Relaxed structures: Pbcn Mo2C(101) on Fm-3m Pd(110)

2 cells of Mo2C(101) on 8 of Pd(110), with [11-1] along [3-3-2]; the film is strained by +3.1% and −2.0% in the plane and −0.1% along its normal. The learned potential PET-MAD placed the film on the substrate, for up to three pairs of terminations. DFT then relaxed up to 6 Å on each side of the interface, with the rest of the substrate held and the rest of the film rigid, and the same atoms of each slab alone.

The strained slab of Pbcn Mo2C(101) alone (28 C and 56 Mo atoms), relaxed in r2SCAN+rVV10:
84
Lattice="-8.2673 -3.8972 0 5.5115 -7.7944 0 0 0 25.6" pbc="T T F"
Mo 3.404 -8.015 7.01
Mo -3.486 -6.066 7.01
C 0.015 -6.518 7.703
C -6.875 -4.57 7.703
Mo 1.03 -8.358 7.785
Mo -5.86 -6.41 7.785
C 3.822 -6.143 7.782
C -3.067 -4.195 7.782
Mo 1.781 -5.484 7.936
Mo -5.108 -3.536 7.936
Mo -2.486 -10.65 8.351
Mo -1.749 -7.418 8.417
Mo -1.109 -4.804 8.351
Mo -0.372 -1.572 8.417
Mo -4.311 -8.524 9.347
Mo -2.933 -2.678 9.346
Mo 3.268 -7.509 9.45
Mo -3.621 -5.561 9.45
C -2.272 -9.045 9.676
C 1.487 -8.591 9.737
C -5.402 -6.643 9.737
C -0.895 -3.199 9.676
Mo -0.251 -9.693 9.932
Mo 1.126 -3.847 9.932
Mo 0.463 -6.708 10.005
Mo -6.426 -4.76 10.005
Mo -2.087 -7.54 11.141
Mo -0.709 -1.694 11.141
Mo -2.732 -10.454 11.185
Mo -1.354 -4.608 11.185
C 3.768 -7.644 11.504
C -3.121 -5.695 11.504
C 0.663 -5.192 11.465
C -6.226 -3.244 11.465
Mo 2.701 -5.771 11.72
Mo -4.188 -3.822 11.72
Mo 1.989 -8.703 11.753
Mo -4.9 -6.755 11.753
Mo 0.178 -6.641 12.926
Mo -6.711 -4.692 12.926
Mo -0.545 -9.546 12.954
Mo 0.833 -3.701 12.954
C -1.608 -7.682 13.202
C 2.862 -4.291 13.211
C -4.027 -2.343 13.211
C -0.23 -1.836 13.202
Mo -3.382 -8.791 13.457
Mo 4.192 -7.811 13.517
Mo -2.697 -5.862 13.517
Mo -2.004 -2.945 13.457
Mo 1.703 -8.593 14.619
Mo -5.186 -6.645 14.619
Mo 2.386 -5.643 14.705
Mo -4.504 -3.694 14.705
C 0.632 -6.769 14.964
C 4.397 -6.28 14.97
C -6.257 -4.82 14.964
C -2.493 -4.331 14.97
Mo -1.852 -10.775 15.207
Mo -1.134 -7.854 15.234
Mo -0.474 -4.929 15.207
Mo 0.244 -2.009 15.234
Mo -3.717 -8.677 16.481
Mo 3.864 -7.733 16.472
Mo -3.026 -5.784 16.472
Mo -2.339 -2.832 16.481
C -1.644 -9.274 16.689
C -0.267 -3.429 16.689
Mo 0.402 -9.855 16.838
C 2.114 -8.78 16.754
C -4.776 -6.831 16.754
Mo 1.78 -4.009 16.838
Mo 1.034 -6.962 16.977
Mo -5.855 -5.014 16.977
Mo -1.531 -7.524 17.893
Mo -0.153 -1.678 17.893
Mo -1.945 -10.748 18.054
Mo -0.567 -4.902 18.054
Mo 3.403 -6.022 18.391
C 1.428 -5.389 18.368
Mo -3.486 -4.073 18.391
C -5.461 -3.44 18.368
C 4.475 -7.75 18.575
C -2.415 -5.801 18.575

The interface (28 C, 56 Mo and 72 Pd atoms), relaxed in r2SCAN+rVV10:
156
Lattice="-8.2673 -3.8972 0 5.5115 -7.7944 0 0 0 38.4" pbc="T T F"
Pd -5.504 -7.794 7.481
Pd -2.748 -7.794 7.481
Pd 0.008 -7.794 7.481
Pd 2.763 -7.795 7.481
Pd -8.26 -3.897 7.481
Pd -5.504 -3.897 7.481
Pd -2.748 -3.897 7.481
Pd 0.008 -3.897 7.481
Pd -4.127 -9.742 8.75
Pd -1.371 -9.742 8.75
Pd -6.882 -5.845 8.75
Pd -4.127 -5.845 8.75
Pd -1.371 -5.845 8.75
Pd 1.385 -5.845 8.75
Pd -4.127 -1.948 8.75
Pd -1.371 -1.948 8.75
Pd -5.505 -7.793 10.162
Pd -2.749 -7.793 10.162
Pd 0.006 -7.793 10.162
Pd 2.762 -7.793 10.162
Pd -8.261 -3.895 10.162
Pd -5.505 -3.895 10.162
Pd -2.749 -3.895 10.162
Pd 0.006 -3.896 10.162
Pd -4.133 -9.742 11.534
Pd -1.377 -9.742 11.534
Pd -6.888 -5.845 11.534
Pd -4.133 -5.845 11.534
Pd -1.377 -5.845 11.534
Pd 1.379 -5.845 11.534
Pd -4.133 -1.948 11.534
Pd -1.377 -1.948 11.534
Pd -2.756 -7.794 12.882
Pd 0 -7.794 12.882
Pd 2.756 -7.794 12.882
Pd -5.511 -3.897 12.882
Pd -2.756 -3.897 12.882
Pd 0 -3.897 12.882
Pd 2.756 -3.897 12.882
Pd 0 0 12.882
Pd -6.895 -5.828 14.239
Pd -1.412 -9.685 14.31
Pd 1.385 -9.723 14.255
Pd -1.385 -5.88 14.286
Pd 1.382 -5.914 14.28
Pd 4.138 -5.856 14.298
Pd -4.135 -5.826 14.281
Pd -1.358 -1.958 14.278
Pd 2.73 -3.924 15.535
Pd 0.043 -3.974 15.598
Pd -2.72 -3.894 15.644
Pd -5.526 -3.823 15.56
Pd -2.749 -11.662 15.659
Pd 2.796 -7.864 15.671
Pd -0.022 -7.828 15.694
Pd -2.839 -7.707 15.755
Pd -6.891 -5.804 16.934
Pd -4.104 -1.979 17.047
Pd 1.456 -6.027 17.118
Pd -1.324 -5.878 17.096
Pd 4.102 -5.865 17.113
Pd -4.059 -5.602 17.101
Pd -1.323 -2.126 17.058
Pd -1.563 -9.545 17.182
Pd -5.378 -7.599 18.078
Pd -5.683 -3.74 18.123
Pd 0.236 -3.991 18.252
Pd 2.863 -8.071 18.412
Pd -0.083 -0.093 18.386
Pd -0.046 -7.864 18.557
Pd -2.51 -4.091 18.818
Pd -2.799 -7.25 18.909
Mo -4.229 -2.002 19.938
Mo -4.849 -5.199 19.996
Mo 1.776 -6.663 20.054
C 0.81 -4.882 20.097
C -5.85 -3.229 20.115
C -2.295 -2.574 20.214
C -3.532 -8.544 20.299
Mo 2.732 -4.074 20.406
Mo -1.56 -9.219 20.518
Mo -0.845 -6.074 20.517
Mo -0.368 -3.233 20.624
Mo -7.641 -4.102 20.704
Mo 4.264 -6.166 21.644
Mo -2.679 -4.144 21.669
Mo -2.068 -1.171 21.713
Mo -3.338 -7.04 21.787
C -1.314 -7.616 21.898
C 2.394 -7.074 21.959
C -4.461 -5.178 21.99
C -0.03 -1.717 21.978
Mo 0.665 -8.236 22.162
Mo -6.259 -6.212 22.263
Mo 1.253 -5.252 22.344
Mo -5.485 -3.317 22.26
Mo -1.153 -6.069 23.38
Mo -8.07 -4.114 23.428
Mo -1.816 -8.984 23.47
Mo -0.494 -3.12 23.484
C -3.623 -10.063 23.69
C 0.186 -9.572 23.712
C -2.24 -4.24 23.717
C 1.537 -3.711 23.741
Mo -4.68 -8.189 23.942
Mo -3.29 -2.355 23.946
Mo 2.851 -7.2 24.01
Mo -4.032 -5.26 24.017
Mo 0.366 -8.092 25.203
Mo -6.523 -6.143 25.203
Mo 1.089 -5.186 25.174
Mo -5.801 -3.238 25.174
C -0.697 -6.227 25.45
C -7.587 -4.279 25.45
C 2.395 -8.683 25.459
C -4.495 -6.734 25.459
Mo -2.471 -7.336 25.705
Mo -1.093 -1.491 25.705
Mo -3.165 -10.253 25.765
Mo -1.787 -4.407 25.765
Mo -4.983 -8.104 26.936
Mo 2.601 -7.144 26.897
Mo -4.288 -5.195 26.897
Mo -3.605 -2.258 26.936
C -2.958 -8.723 27.178
C 1.537 -5.322 27.239
C -5.353 -3.374 27.239
C -1.58 -2.877 27.178
Mo -0.936 -9.32 27.45
Mo 0.442 -3.475 27.45
Mo -0.234 -6.388 27.486
Mo -7.123 -4.439 27.486
Mo -3.399 -10.158 28.665
Mo -2.8 -7.273 28.711
Mo -2.022 -4.312 28.665
Mo -1.422 -1.427 28.711
C -0.752 -7.843 28.947
C 3.049 -7.31 28.939
C -3.84 -5.361 28.939
C 0.626 -1.997 28.947
Mo 1.267 -8.407 29.138
Mo -5.622 -6.458 29.138
Mo 1.915 -5.498 29.292
Mo -4.974 -3.549 29.292
Mo -0.666 -6.145 30.181
Mo -7.555 -4.196 30.181
Mo -1.139 -9.364 30.304
Mo 0.239 -3.518 30.304
C 0.878 -9.763 30.673
Mo -4.047 -8.375 30.705
C 2.256 -3.917 30.673
Mo -2.669 -2.529 30.705
Mo 3.652 -7.497 30.821
Mo -3.237 -5.548 30.821
C -2.962 -10.204 30.937
C -1.584 -4.358 30.937

The strained slab of Pbcn Mo2C(101) alone (28 C and 56 Mo atoms), relaxed in r2SCAN+rVV10:
84
Lattice="-8.2673 -3.8972 0 5.5115 -7.7944 0 0 0 24" pbc="T T F"
C 0.874 -4.954 6.465
C -6.016 -3.006 6.465
Mo 1.697 -6.884 6.649
Mo -5.192 -4.935 6.649
C -3.577 -8.468 6.752
Mo 2.707 -4.02 6.78
C -2.199 -2.623 6.752
Mo -4.182 -2.072 6.78
Mo -1.677 -9.124 7.115
Mo -0.299 -3.278 7.115
Mo -0.744 -6.023 7.339
Mo -7.633 -4.074 7.339
Mo 4.207 -6.098 8.188
Mo -2.683 -4.15 8.188
Mo -3.382 -7.029 8.287
Mo -2.004 -1.183 8.287
C -1.379 -7.636 8.528
C 2.405 -7.109 8.492
C -4.484 -5.16 8.492
C -0.001 -1.79 8.528
Mo 0.65 -8.24 8.751
Mo -6.24 -6.291 8.751
Mo 1.357 -5.221 8.754
Mo -5.532 -3.272 8.754
Mo -1.831 -8.999 10.046
Mo -1.207 -6.069 9.963
Mo -8.097 -4.121 9.963
Mo -0.453 -3.153 10.046
C -3.627 -10.073 10.231
C -2.249 -4.227 10.231
C 0.184 -9.59 10.277
C 1.561 -3.744 10.277
Mo -4.671 -8.218 10.525
Mo 2.858 -7.233 10.549
Mo -4.031 -5.284 10.549
Mo -3.293 -2.372 10.525
Mo 1.08 -5.188 11.723
Mo -5.81 -3.24 11.723
Mo 0.357 -8.094 11.751
Mo -6.532 -6.145 11.751
C 2.386 -8.684 12.008
C -4.504 -6.736 12.008
C -0.706 -6.229 11.998
C -7.595 -4.28 11.998
Mo -3.173 -10.255 12.313
Mo -2.48 -7.338 12.253
Mo -1.796 -4.409 12.313
Mo -1.102 -1.492 12.253
Mo 2.593 -7.146 13.446
Mo -4.297 -5.197 13.446
Mo -4.992 -8.105 13.484
Mo -3.614 -2.259 13.484
C -2.967 -8.725 13.727
C -1.589 -2.879 13.727
C 1.528 -5.324 13.787
C -5.361 -3.375 13.787
Mo -0.944 -9.322 13.998
Mo -0.243 -6.389 14.034
Mo -7.132 -4.441 14.034
Mo 0.434 -3.476 13.998
Mo -3.408 -10.159 15.214
Mo -2.03 -4.314 15.214
Mo -2.809 -7.275 15.259
Mo -1.431 -1.429 15.259
C -0.761 -7.845 15.495
C 3.041 -7.311 15.488
C -3.849 -5.363 15.488
C 0.617 -1.999 15.495
Mo 1.259 -8.409 15.686
Mo -5.631 -6.46 15.686
Mo 1.906 -5.5 15.841
Mo -4.983 -3.551 15.841
Mo -0.675 -6.146 16.73
Mo -7.564 -4.198 16.73
Mo -1.148 -9.366 16.853
Mo 0.23 -3.52 16.853
C 0.869 -9.765 17.222
C 2.247 -3.919 17.222
Mo -4.056 -8.376 17.253
Mo -2.678 -2.531 17.253
Mo 3.643 -7.499 17.369
Mo -3.246 -5.55 17.369
C -2.971 -10.206 17.485
C -1.593 -4.36 17.485

The interface (28 C, 56 Mo and 72 Pd atoms), relaxed in r2SCAN+rVV10:
156
Lattice="-8.2673 -3.8972 0 5.5115 -7.7944 0 0 0 38.4" pbc="T T F"
Pd -5.504 -7.794 7.325
Pd -2.748 -7.794 7.325
Pd 0.008 -7.794 7.325
Pd 2.763 -7.795 7.325
Pd -8.26 -3.897 7.325
Pd -5.504 -3.897 7.325
Pd -2.748 -3.897 7.325
Pd 0.008 -3.897 7.325
Pd -4.127 -9.742 8.594
Pd -1.371 -9.742 8.594
Pd -6.882 -5.845 8.594
Pd -4.127 -5.845 8.594
Pd -1.371 -5.845 8.594
Pd 1.385 -5.845 8.594
Pd -4.127 -1.948 8.594
Pd -1.371 -1.948 8.594
Pd -5.505 -7.793 10.006
Pd -2.749 -7.793 10.006
Pd 0.006 -7.793 10.006
Pd 2.762 -7.793 10.006
Pd -8.261 -3.895 10.006
Pd -5.505 -3.895 10.006
Pd -2.749 -3.895 10.006
Pd 0.006 -3.896 10.006
Pd -4.133 -9.742 11.379
Pd -1.377 -9.742 11.379
Pd -6.888 -5.845 11.379
Pd -4.133 -5.845 11.379
Pd -1.377 -5.845 11.379
Pd 1.379 -5.845 11.379
Pd -4.133 -1.948 11.379
Pd -1.377 -1.948 11.379
Pd -2.756 -7.794 12.726
Pd 0 -7.794 12.726
Pd 2.756 -7.794 12.726
Pd -5.511 -3.897 12.726
Pd -2.756 -3.897 12.726
Pd 0 -3.897 12.726
Pd 2.756 -3.897 12.726
Pd 0 0 12.726
Pd -1.387 -9.737 14.06
Pd -1.331 -5.853 14.074
Pd -6.886 -5.827 14.143
Pd -4.156 -5.794 14.097
Pd -4.107 -1.979 14.095
Pd -1.374 -1.965 14.116
Pd -4.127 -9.701 14.221
Pd 1.451 -5.848 14.207
Pd 0.067 -7.845 15.414
Pd 0.057 -3.908 15.428
Pd 0.024 -0.055 15.449
Pd -2.817 -7.617 15.458
Pd -2.674 -3.965 15.478
Pd -5.556 -3.857 15.539
Pd 2.866 -7.851 15.574
Pd -5.595 -7.595 15.61
Pd -1.667 -9.592 16.672
Pd -1.222 -5.919 16.829
Pd -3.968 -2.094 16.788
Pd -4.147 -5.685 16.925
Pd -1.277 -2.099 16.93
Pd -4.28 -9.264 17.018
Pd 1.579 -6.184 17.106
Pd -6.818 -5.636 17.365
Pd 4.858 -7.577 17.924
Pd 0.026 -8.122 18.022
Pd 0.379 -4.12 17.977
Pd -2.789 -7.542 18.41
Pd -2.422 -4.052 18.374
Pd -5.958 -3.213 18.361
Pd 2.834 -4.322 19.309
C -6.511 -6.229 19.399
Mo 2.287 -7.08 19.497
Mo -4.752 -5.23 19.502
Pd -3.858 -2.067 19.462
C -2.757 -5.738 19.64
Mo -0.739 -5.971 19.68
C 4.187 -7.685 19.798
C 0.336 -7.675 19.997
Mo -7.574 -4.407 20.059
Mo -1.258 -9.023 20.166
Mo 0.073 -3.173 20.249
Mo -3.82 -10.105 21.219
Mo -3.104 -7.254 21.154
Mo -1.72 -1.399 21.18
Mo -2.501 -4.298 21.259
C -1.758 -10.669 21.399
C -4.877 -8.269 21.37
C -0.419 -4.861 21.395
C -3.491 -2.46 21.437
Mo -5.937 -6.446 21.611
Mo 1.638 -5.471 21.632
Mo -5.261 -3.523 21.648
Mo 0.998 -8.448 21.777
Mo -1.553 -9.162 22.868
Mo -0.901 -6.202 22.931
Mo -7.769 -4.268 22.934
Mo -0.261 -3.356 22.9
C -5.756 -4.912 23.131
C -2.654 -7.343 23.194
C 1.128 -6.839 23.151
C -1.258 -1.481 23.194
Mo 3.193 -7.398 23.398
Mo -3.726 -5.478 23.409
Mo -4.459 -8.363 23.488
Mo -3.033 -2.545 23.524
Mo 0.687 -8.325 24.619
Mo -6.205 -6.377 24.605
Mo 1.332 -5.385 24.654
Mo -5.557 -3.444 24.671
C -1.096 -9.356 24.914
C 3.373 -5.966 24.923
C -3.516 -4.017 24.923
C 0.282 -3.51 24.914
Mo -2.87 -10.465 25.169
Mo -2.186 -7.536 25.229
Mo -1.492 -4.619 25.169
Mo -0.808 -1.69 25.229
Mo -4.698 -8.322 26.345
Mo -3.321 -2.476 26.345
Mo 2.894 -7.355 26.394
Mo -3.995 -5.406 26.394
C 1.112 -8.445 26.648
C -5.777 -6.496 26.648
C 4.924 -7.958 26.655
C -1.965 -6.01 26.655
Mo -0.64 -9.509 26.971
Mo 0.072 -6.575 26.95
Mo -6.818 -4.627 26.95
Mo 0.738 -3.664 26.971
Mo -2.427 -7.475 28.107
Mo -1.049 -1.63 28.107
Mo -3.173 -10.457 28.209
Mo -1.795 -4.611 28.209
C -4.216 -8.559 28.347
C -2.838 -2.713 28.347
C 0.286 -5.1 28.467
C -6.604 -3.151 28.467
Mo 1.643 -8.602 28.66
Mo -5.246 -6.653 28.66
Mo 2.28 -5.772 28.737
Mo -4.609 -3.824 28.737
Mo -0.971 -9.301 29.785
Mo -0.221 -6.643 29.769
Mo -7.11 -4.695 29.769
Mo 0.407 -3.455 29.785
Mo 3.863 -7.634 30.225
Mo -3.027 -5.685 30.225
Mo -3.807 -8.553 30.32
C -2.044 -7.55 30.338
C 1.793 -7.063 30.323
C -5.096 -5.115 30.323
Mo -2.429 -2.707 30.32
C -0.666 -1.704 30.338
Mo 1.21 -8.826 31.099
Mo -5.679 -6.878 31.099

The strained slab of Pbcn Mo2C(101) alone (28 C and 56 Mo atoms), relaxed in r2SCAN+rVV10:
84
Lattice="-8.2673 -3.8972 0 5.5115 -7.7944 0 0 0 25.6" pbc="T T F"
C 0.38 -7.948 7.008
C -6.51 -5.999 7.008
C 4.255 -7.6 7.243
C -2.634 -5.651 7.243
Mo 2.222 -7.133 7.304
Mo -4.667 -5.185 7.304
Mo -0.702 -6.214 7.543
Mo -7.592 -4.265 7.543
Mo -1.156 -9.042 7.706
Mo 0.222 -3.196 7.705
Mo -3.01 -7.255 8.623
Mo -1.632 -1.409 8.623
Mo -3.734 -10.084 8.743
Mo -2.356 -4.239 8.743
C -4.795 -8.251 8.825
C -3.417 -2.406 8.824
C -1.679 -10.665 8.924
C -0.301 -4.819 8.924
Mo 1.064 -8.369 9.078
Mo -5.826 -6.42 9.078
Mo 1.745 -5.412 9.13
Mo -5.144 -3.464 9.13
Mo -1.561 -9.144 10.352
Mo -0.804 -6.204 10.43
Mo -7.694 -4.256 10.43
Mo -0.182 -3.298 10.352
C 1.214 -6.821 10.618
C -5.675 -4.873 10.618
C -2.6 -7.277 10.65
C -1.222 -1.431 10.65
Mo 3.23 -7.375 10.907
Mo -3.659 -5.427 10.907
Mo -4.376 -8.327 10.956
Mo -2.998 -2.482 10.956
Mo 0.73 -8.278 12.095
Mo -6.159 -6.329 12.095
Mo 1.382 -5.346 12.17
Mo -5.507 -3.397 12.17
C -1.052 -9.306 12.388
C 3.418 -5.915 12.397
C -3.471 -3.967 12.397
C 0.326 -3.46 12.388
Mo -2.825 -10.415 12.643
Mo -1.448 -4.569 12.643
Mo -2.141 -7.486 12.703
Mo -0.763 -1.64 12.703
Mo -4.654 -8.272 13.819
Mo -3.276 -2.426 13.819
Mo 2.939 -7.305 13.868
Mo -3.95 -5.356 13.868
C 1.157 -8.395 14.122
C 4.969 -7.908 14.13
C -5.733 -6.446 14.122
C -1.92 -5.96 14.13
Mo -0.595 -9.459 14.445
Mo 0.117 -6.525 14.424
Mo -6.773 -4.577 14.424
Mo 0.783 -3.613 14.445
Mo -2.382 -7.425 15.582
Mo -1.004 -1.579 15.582
Mo -3.128 -10.407 15.683
Mo -1.751 -4.561 15.683
C -4.171 -8.509 15.821
C -2.794 -2.663 15.821
C 0.331 -5.049 15.941
C -6.559 -3.101 15.941
Mo 1.688 -8.552 16.134
Mo -5.201 -6.603 16.134
Mo 2.325 -5.722 16.211
Mo -4.564 -3.773 16.211
Mo -0.176 -6.593 17.243
Mo -7.065 -4.645 17.243
Mo -0.926 -9.251 17.259
Mo 0.452 -3.405 17.259
Mo 3.908 -7.584 17.7
Mo -2.982 -5.635 17.7
Mo -3.763 -8.503 17.795
C -1.999 -7.5 17.813
C 1.838 -7.013 17.797
C -5.051 -5.064 17.797
Mo -2.385 -2.657 17.795
C -0.621 -1.654 17.813
Mo 1.255 -8.776 18.573
Mo -5.634 -6.828 18.573
